Relaxed crystal structures

LaRhH (Cmcm), relaxed in r2SCAN:
{"group": "Cmcm", "cell": {"a": 3.715, "b": 10.519, "c": 5.095}, "sites": [["La", "4c", 0, 0.1406, 0.25], ["Rh", "4c", 0, 0.4049, 0.25], ["H", "4c", 0, 0.8945, 0.25]]}

LaRhIn5 (P4/mmm), relaxed in r2SCAN:
{"group": "P4/mmm", "cell": {"a": 4.704, "c": 7.646}, "sites": [["La", "1a", 0, 0, 0], ["Rh", "1b", 0, 0, 0.5], ["In", "1c", 0.5, 0.5, 0], ["In", "4i", 0, 0.5, 0.3084]]}

La2NiRh2 (Cmce), relaxed in r2SCAN:
{"group": "Cmce", "cell": {"a": 5.764, "b": 9.436, "c": 7.588}, "sites": [["La", "8f", 0, 0.159, 0.4], ["Ni", "4a", 0, 0, 0], ["Rh", "8e", 0.25, 0.4023, 0.25]]}

La4RhAu3 (Pmm2), relaxed in r2SCAN:
{"group": "Pmm2", "cell": {"a": 4.055, "b": 4.793, "c": 11.032}, "sites": [["La", "1a", 0, 0, 0], ["La", "1b", 0, 0.5, 0.2916], ["La", "1c", 0.5, 0, 0.5377], ["La", "1d", 0.5, 0.5, 0.7963], ["Rh", "1a", 0, 0, 0.761], ["Au", "1b", 0, 0.5, 0.578], ["Au", "1c", 0.5, 0, 0.2458], ["Au", "1d", 0.5, 0.5, 0.0734]]}

LaRh2Zn4 (P42/mnm), relaxed in r2SCAN:
{"group": "P4_2/mnm", "cell": {"a": 7.672, "c": 4.034}, "sites": [["La", "2a", 0, 0, 0], ["Rh", "4f", 0.2884, 0.2884, 0], ["Zn", "8i", 0.1468, 0.5929, 0]]}

LaRh2Zn4 (I4/mmm), relaxed in r2SCAN:
{"group": "I4/mmm", "cell": {"a": 6.491, "c": 5.419}, "sites": [["La", "2a", 0, 0, 0], ["Rh", "4d", 0, 0.5, 0.25], ["Zn", "8h", 0.3102, 0.3102, 0]]}
